Relaxed structures: P63mc BeO(11-20) on P4/nmm BiOI(001)

4 cells of BeO(11-20) on 5 of BiOI(001), with [1-100] along [120]; the film is strained by +2.3% and −4.1% in the plane and +1.0% along its normal. The learned potential PET-MAD placed the film on the substrate, for up to three pairs of terminations. DFT then relaxed up to 6 Å on each side of the interface, with the rest of the substrate held and the rest of the film rigid, and the same atoms of each slab alone.

The interface (96 Be, 20 Bi, 20 I and 116 O atoms), relaxed in r2SCAN+rVV10:
252
Lattice="3.9947 7.9895 0 -7.9895 3.9947 0 0 0 48" pbc="T T F"
I -5.993 3.998 7.28
I -1.998 3.998 7.28
I 1.996 3.998 7.28
I -1.998 7.993 7.28
I 1.996 7.993 7.28
Bi -0.003 1.995 9.138
Bi -3.998 5.989 9.138
Bi -0.003 5.989 9.138
Bi -3.998 9.984 9.138
Bi -0.003 9.984 9.138
O 0 0 10.356
O -1.998 1.996 10.355
O -3.995 3.994 10.356
O 0 3.994 10.356
O -5.992 5.99 10.355
O -1.998 5.99 10.355
O 1.997 5.991 10.355
O -3.995 7.989 10.356
O 0 7.989 10.356
O -1.997 9.985 10.355
Bi -5.992 3.995 11.575
Bi -1.997 3.995 11.575
Bi 1.997 3.995 11.575
Bi -1.997 7.99 11.575
Bi 1.997 7.99 11.575
I -3.995 1.997 13.418
I 0 1.997 13.418
I -3.995 5.992 13.418
I 0 5.992 13.418
I -3.995 9.987 13.418
I -5.992 3.995 16.52
I -1.997 3.995 16.52
I 1.997 3.995 16.52
I -1.997 7.99 16.52
I 1.997 7.99 16.52
Bi -3.995 1.997 18.363
Bi 0 1.997 18.363
Bi -3.995 5.992 18.363
Bi 0 5.992 18.363
Bi -3.995 9.987 18.363
O -1.999 2 19.582
O -3.993 3.996 19.58
O 0 3.993 19.579
O -5.995 5.99 19.579
O -1.994 5.993 19.578
O 2.002 5.989 19.584
O -3.995 7.992 19.582
O 0.005 7.992 19.579
O 3.992 7.985 19.582
O -1.999 9.988 19.58
Bi -5.994 3.994 20.796
Bi -1.998 3.993 20.791
Bi -5.989 7.992 20.793
Bi -1.996 7.992 20.794
Bi 2 7.989 20.797
I -4.003 2.031 22.636
I -3.993 5.998 22.609
I 0.023 6.011 22.644
I -0.019 1.968 22.662
I -3.987 9.956 22.662
O 0.582 3.053 25.875
O -6.743 3.377 25.858
O -3.416 5.037 25.876
O -0.763 5.365 25.881
O 2.575 7.044 25.86
O -4.751 7.369 25.865
O -1.42 9.033 25.861
O 1.244 9.363 25.869
Be 0.531 4.57 26.042
Be -5.993 6.495 26.038
Be -3.464 6.56 26.035
Be -0.002 8.489 26.033
Be 2.534 8.562 26.03
Be -3.995 10.486 26.008
Be -1.463 10.555 26.025
Be -2.002 4.492 26.05
Be -6.94 4.314 27.147
Be 1.708 6.633 27.149
Be -4.942 8.314 27.149
Be -2.291 8.627 27.148
O -0.464 1.044 27.186
Be -2.947 2.315 27.154
Be -0.29 2.635 27.156
O -4.463 3.037 27.186
O -1.779 3.407 27.195
Be -4.288 4.628 27.156
O 1.533 5.043 27.19
O -5.773 5.41 27.189
Be -0.952 6.314 27.158
O -2.466 7.036 27.189
O 0.218 7.407 27.188
O -3.775 9.409 27.178
Be -1.291 0.649 28.567
O -2.779 1.416 28.557
Be -5.288 2.645 28.566
O 0.53 3.041 28.558
O -6.773 3.415 28.553
Be -1.959 4.308 28.572
Be 0.706 4.646 28.57
O -3.466 5.037 28.558
O -0.782 5.413 28.56
Be -5.953 6.308 28.569
Be -3.29 6.642 28.569
O 2.527 7.036 28.555
O -4.775 7.412 28.555
Be 0.038 8.303 28.567
O -1.469 9.031 28.554
Be -3.956 10.303 28.562
O -0.465 1.045 29.913
Be -2.958 2.308 29.908
Be -0.291 2.648 29.909
O -4.461 3.042 29.913
O -1.78 3.41 29.915
Be -6.952 4.306 29.906
Be -4.286 4.645 29.909
O 1.532 5.041 29.914
O -5.774 5.408 29.913
Be -0.96 6.305 29.909
Be 1.707 6.644 29.907
O -2.463 7.038 29.914
O 0.218 7.406 29.913
Be -4.954 8.303 29.907
Be -2.289 8.641 29.907
O -3.777 9.405 29.91
Be -1.289 0.651 31.268
O -2.779 1.415 31.267
Be -5.284 2.648 31.268
O 0.531 3.042 31.268
O -6.774 3.412 31.267
Be -1.958 4.307 31.267
Be 0.709 4.646 31.268
O -3.464 5.04 31.268
O -0.782 5.409 31.267
Be -5.952 6.305 31.267
Be -3.286 6.643 31.268
O 2.528 7.037 31.268
O -4.777 7.407 31.267
Be 0.04 8.302 31.267
O -1.467 9.034 31.268
Be -3.955 10.3 31.267
O -0.468 1.045 32.626
Be -2.956 2.31 32.624
Be -0.29 2.648 32.626
O -4.463 3.042 32.626
O -1.78 3.412 32.625
Be -6.951 4.307 32.624
Be -4.285 4.646 32.626
O 1.529 5.04 32.626
O -5.775 5.409 32.625
Be -0.959 6.305 32.624
Be 1.707 6.643 32.626
O -2.466 7.037 32.626
O 0.217 7.407 32.625
Be -4.954 8.302 32.624
Be -2.288 8.64 32.626
O -3.778 9.404 32.625
Be -1.289 0.651 33.984
O -2.779 1.415 33.983
Be -5.284 2.648 33.984
O 0.531 3.042 33.984
O -6.774 3.412 33.983
Be -1.958 4.307 33.982
Be 0.709 4.646 33.984
O -3.464 5.04 33.984
O -0.782 5.409 33.983
Be -5.952 6.305 33.982
Be -3.286 6.643 33.984
O 2.528 7.037 33.984
O -4.777 7.407 33.983
Be 0.04 8.302 33.982
O -1.467 9.034 33.984
Be -3.955 10.3 33.982
O -0.468 1.045 35.342
Be -2.956 2.31 35.34
Be -0.29 2.648 35.342
O -4.463 3.042 35.342
O -1.78 3.412 35.341
Be -6.951 4.307 35.34
Be -4.285 4.646 35.342
O 1.529 5.04 35.342
O -5.775 5.409 35.341
Be -0.959 6.305 35.34
Be 1.707 6.643 35.342
O -2.466 7.037 35.342
O 0.217 7.407 35.341
Be -4.954 8.302 35.34
Be -2.288 8.64 35.342
O -3.778 9.404 35.341
Be -1.289 0.651 36.7
O -2.779 1.415 36.699
Be -5.284 2.648 36.7
O 0.531 3.042 36.7
O -6.774 3.412 36.699
Be -1.958 4.307 36.698
Be 0.709 4.646 36.7
O -3.464 5.04 36.7
O -0.782 5.409 36.699
Be -5.952 6.305 36.698
Be -3.286 6.643 36.7
O 2.528 7.037 36.7
O -4.777 7.407 36.699
Be 0.04 8.302 36.698
O -1.467 9.034 36.7
Be -3.955 10.3 36.698
Be -2.961 2.317 38.032
Be -0.299 2.646 38.034
Be -6.955 4.314 38.032
Be -4.293 4.644 38.034
Be -0.963 6.311 38.032
Be 1.699 6.641 38.034
Be -4.958 8.309 38.032
Be -2.296 8.639 38.034
O -0.471 1.042 38.052
O -4.465 3.039 38.052
O -1.78 3.416 38.05
O 1.527 5.036 38.052
O -5.775 5.413 38.05
O -2.468 7.034 38.052
O 0.217 7.41 38.05
O -3.777 9.408 38.05
O -2.78 1.417 39.412
O 0.529 3.043 39.412
O -6.775 3.414 39.412
Be -1.953 4.321 39.441
Be 0.7 4.634 39.445
O -3.466 5.04 39.412
O -0.783 5.412 39.412
Be -5.948 6.318 39.441
Be -3.295 6.631 39.445
O 2.526 7.038 39.412
O -4.778 7.409 39.412
Be 0.044 8.316 39.441
Be 2.697 8.629 39.445
O -1.468 9.035 39.412
Be -3.951 10.313 39.441
Be -1.297 10.626 39.445
Be -3.004 2.509 40.553
Be -0.477 2.569 40.556
Be -6.998 4.506 40.553
Be -4.471 4.566 40.556
Be -1.006 6.503 40.553
Be 1.521 6.564 40.556
Be -5.001 8.501 40.553
Be -2.474 8.561 40.556
O -0.427 1.05 40.737
O -4.422 3.048 40.737
O -1.76 3.379 40.735
O 1.57 5.045 40.737
O -5.754 5.376 40.735
O -2.424 7.042 40.737
O 0.238 7.374 40.735
O -3.757 9.371 40.735

The strained slab of P63mc BeO(11-20) alone (96 Be and 96 O atoms), relaxed in r2SCAN+rVV10:
192
Lattice="3.9947 7.9895 0 -7.9895 3.9947 0 0 0 28" pbc="T T F"
O 0.578 3.046 6.558
O -3.417 5.043 6.558
O -0.757 5.37 6.558
O 2.575 7.041 6.559
O -4.751 7.368 6.558
O -1.42 9.038 6.558
O 1.24 9.365 6.558
O -2.754 11.363 6.558
Be -2.001 4.499 6.733
Be 0.528 4.564 6.733
Be -5.995 6.497 6.733
Be -3.467 6.561 6.733
Be -0.003 8.494 6.733
Be 2.525 8.558 6.733
Be -3.998 10.492 6.733
Be -1.469 10.556 6.733
Be -2.946 2.318 7.846
Be -0.292 2.634 7.846
Be -6.941 4.316 7.845
Be -4.287 4.631 7.846
Be -0.949 6.313 7.846
Be 1.705 6.629 7.846
Be -4.944 8.31 7.845
Be -2.289 8.626 7.846
O -0.467 1.044 7.883
O -4.462 3.041 7.883
O -1.779 3.413 7.883
O 1.53 5.038 7.883
O -5.774 5.41 7.882
O -2.465 7.036 7.883
O 0.218 7.408 7.882
O -3.777 9.405 7.882
O -2.779 1.418 9.249
O 0.529 3.04 9.249
O -6.773 3.415 9.249
O -3.465 5.037 9.249
O -0.781 5.412 9.249
O 2.527 7.035 9.249
O -4.776 7.41 9.249
O -1.468 9.032 9.249
Be -1.292 0.649 9.263
Be -5.287 2.647 9.263
Be -1.959 4.309 9.263
Be 0.705 4.644 9.263
Be -5.954 6.307 9.263
Be -3.289 6.641 9.263
Be 0.038 8.304 9.263
Be -3.956 10.301 9.263
O -0.465 1.045 10.606
Be -2.957 2.309 10.601
Be -0.291 2.648 10.602
O -4.46 3.042 10.606
O -1.779 3.41 10.605
Be -6.951 4.306 10.601
Be -4.285 4.645 10.602
O 1.533 5.039 10.606
O -5.774 5.408 10.606
Be -0.959 6.304 10.601
Be 1.707 6.642 10.602
O -2.462 7.037 10.606
O 0.218 7.405 10.606
Be -4.954 8.301 10.601
Be -2.288 8.64 10.602
O -3.776 9.402 10.606
Be -1.288 0.65 11.96
O -2.778 1.414 11.958
Be -5.282 2.647 11.96
O 0.532 3.041 11.96
O -6.773 3.411 11.958
Be -1.956 4.306 11.958
Be 0.71 4.645 11.96
O -3.463 5.039 11.96
O -0.78 5.408 11.958
Be -5.951 6.304 11.958
Be -3.285 6.642 11.96
O 2.529 7.036 11.96
O -4.775 7.406 11.958
Be 0.041 8.301 11.958
O -1.466 9.034 11.96
Be -3.954 10.299 11.958
O -0.467 1.044 13.318
Be -2.955 2.309 13.316
Be -0.289 2.647 13.318
O -4.462 3.042 13.318
O -1.779 3.411 13.316
Be -6.95 4.306 13.316
Be -4.284 4.645 13.318
O 1.531 5.039 13.318
O -5.774 5.408 13.316
Be -0.958 6.304 13.316
Be 1.709 6.642 13.318
O -2.464 7.036 13.318
O 0.218 7.406 13.316
Be -4.952 8.301 13.316
Be -2.286 8.639 13.318
O -3.777 9.403 13.316
Be -1.288 0.65 14.676
O -2.778 1.414 14.674
Be -5.282 2.647 14.676
O 0.532 3.041 14.675
O -6.773 3.411 14.674
Be -1.956 4.306 14.674
Be 0.71 4.645 14.676
O -3.463 5.039 14.675
O -0.78 5.408 14.674
Be -5.951 6.304 14.674
Be -3.285 6.642 14.676
O 2.529 7.036 14.675
O -4.775 7.406 14.674
Be 0.041 8.301 14.674
O -1.466 9.034 14.675
Be -3.954 10.299 14.674
O -0.467 1.044 16.033
Be -2.955 2.309 16.032
Be -0.289 2.647 16.033
O -4.462 3.042 16.033
O -1.779 3.411 16.032
Be -6.95 4.306 16.032
Be -4.284 4.645 16.033
O 1.531 5.039 16.033
O -5.774 5.408 16.032
Be -0.958 6.304 16.032
Be 1.709 6.642 16.033
O -2.464 7.036 16.033
O 0.218 7.406 16.032
Be -4.952 8.301 16.032
Be -2.286 8.639 16.033
O -3.777 9.403 16.032
Be -1.288 0.65 17.391
O -2.778 1.414 17.39
Be -5.282 2.647 17.391
O 0.532 3.041 17.391
O -6.773 3.411 17.39
Be -1.956 4.306 17.39
Be 0.71 4.645 17.391
O -3.463 5.039 17.391
O -0.78 5.408 17.39
Be -5.951 6.304 17.39
Be -3.285 6.642 17.391
O 2.529 7.036 17.391
O -4.775 7.406 17.39
Be 0.041 8.301 17.39
O -1.466 9.034 17.391
Be -3.954 10.299 17.39
O -0.469 1.041 18.744
Be -2.96 2.316 18.724
Be -0.297 2.646 18.726
O -4.464 3.038 18.744
O -1.779 3.415 18.742
Be -6.954 4.313 18.724
Be -4.292 4.643 18.726
O 1.528 5.035 18.744
O -5.773 5.412 18.742
Be -0.962 6.311 18.724
Be 1.7 6.64 18.726
O -2.467 7.033 18.744
O 0.219 7.41 18.742
Be -4.957 8.308 18.724
Be -2.295 8.638 18.726
O -3.776 9.407 18.742
O -2.779 1.416 20.103
O 0.53 3.042 20.104
O -6.774 3.413 20.103
Be -1.952 4.32 20.133
Be 0.701 4.633 20.136
O -3.465 5.039 20.104
O -0.782 5.411 20.103
Be -5.947 6.317 20.133
Be -3.293 6.63 20.136
O 2.527 7.037 20.104
O -4.776 7.408 20.103
Be 0.045 8.315 20.133
Be 2.699 8.628 20.136
O -1.467 9.034 20.104
Be -3.949 10.312 20.133
Be -1.296 10.625 20.136
Be -3.002 2.508 21.244
Be -0.475 2.568 21.248
Be -6.997 4.505 21.244
Be -4.47 4.565 21.248
Be -1.005 6.503 21.244
Be 1.522 6.563 21.248
Be -5 8.5 21.244
Be -2.473 8.56 21.248
O -0.426 1.049 21.428
O -4.42 3.047 21.428
O -1.758 3.378 21.426
O 1.572 5.044 21.428
O -5.753 5.375 21.426
O -2.423 7.042 21.428
O 0.239 7.373 21.426
O -3.756 9.37 21.426
